Relaxed crystal structures

ReRh2Pt2 (I4/mmm), relaxed in r2SCAN:
{"group": "I4/mmm", "cell": {"a": 2.719, "c": 19.63}, "sites": [["Re", "2a", 0, 0, 0], ["Rh", "4e", 0, 0, 0.4062], ["Pt", "4e", 0, 0, 0.1975]]}

Ce2Rh4Pt2B (I4/mmm), relaxed in r2SCAN:
{"group": "I4/mmm", "cell": {"a": 5.936, "c": 8.093}, "sites": [["Ce", "4d", 0, 0.5, 0.25], ["Rh", "8h", 0.2532, 0.2532, 0], ["Pt", "4e", 0, 0, 0.2611], ["B", "2a", 0, 0, 0]]}

Ce2Rh4Pt2B (P4/mmm), relaxed in r2SCAN:
{"group": "P4/mmm", "cell": {"a": 4.19, "c": 8.17}, "sites": [["B", "1a", 0, 0, 0], ["Rh", "2f", 0, 0.5, 0], ["Rh", "2g", 0, 0, 0.2554], ["Pt", "2e", 0, 0.5, 0.5], ["Ce", "2h", 0.5, 0.5, 0.2506]]}

Rh7Pt (Fm-3m), relaxed in r2SCAN:
{"group": "Fm-3m", "cell": {"a": 7.634}, "sites": [["Rh", "4a", 0, 0, 0], ["Rh", "24d", 0, 0.25, 0.25], ["Pt", "4b", 0.5, 0.5, 0.5]]}

NbRh4Pt4 (I4/mmm), relaxed in r2SCAN:
{"group": "I4/mmm", "cell": {"a": 8.287, "c": 3.863}, "sites": [["Nb", "2a", 0, 0, 0], ["Rh", "8h", 0.3385, 0.3385, 0], ["Pt", "8i", 0.3279, 0, 0]]}

ReRh2Pt2 (C2/m), relaxed in r2SCAN:
{"group": "I2/m", "cell": {"a": 6.12, "b": 3.848, "c": 6.128, "beta": 90.34}, "sites": [["Re", "2a", 0, 0, 0], ["Rh", "4i", 0.2078, 0, 0.3931], ["Pt", "4i", 0.6006, 0, 0.2038]]}
